Relaxed crystal structures

Pd5Pt5Al2 (C2/m), relaxed in r2SCAN:
{"group": "C2/m", "cell": {"a": 11.896, "b": 3.914, "c": 8.596, "beta": 117.62}, "sites": [["Pd", "2a", 0, 0, 0], ["Pd", "4i", 0.0816, 0, 0.7467], ["Pd", "4i", 0.2521, 0, 0.2624], ["Pt", "2d", 0, 0.5, 0.5], ["Pt", "4i", 0.3348, 0, 0.0005], ["Pt", "4i", 0.4003, 0, 0.7245], ["Al", "4i", 0.1566, 0, 0.4997]]}

Pt2Al3 (P-3m1), relaxed in r2SCAN:
{"group": "P-3m1", "cell": {"a": 4.211, "c": 5.189}, "sites": [["Pt", "2d", "1/3", "2/3", 0.1662], ["Al", "1a", 0, 0, 0], ["Al", "2d", "1/3", "2/3", 0.647]]}

Pt5Al3 (Pbam), relaxed in r2SCAN:
{"group": "Pbam", "cell": {"a": 5.423, "b": 10.797, "c": 3.97}, "sites": [["Pt", "2a", 0, 0, 0], ["Pt", "4g", 0.0692, 0.2686, 0], ["Pt", "4h", 0.2076, 0.6073, 0.5], ["Al", "2c", 0, 0.5, 0], ["Al", "4h", 0.1834, 0.8606, 0.5]]}

Pt2Al (Pnma), relaxed in r2SCAN:
{"group": "Pnma", "cell": {"a": 5.419, "b": 4.07, "c": 7.939}, "sites": [["Pt", "4c", 0.0454, 0.25, 0.2092], ["Pt", "4c", 0.1593, 0.25, 0.5684], ["Al", "4c", 0.1892, 0.25, 0.8962]]}
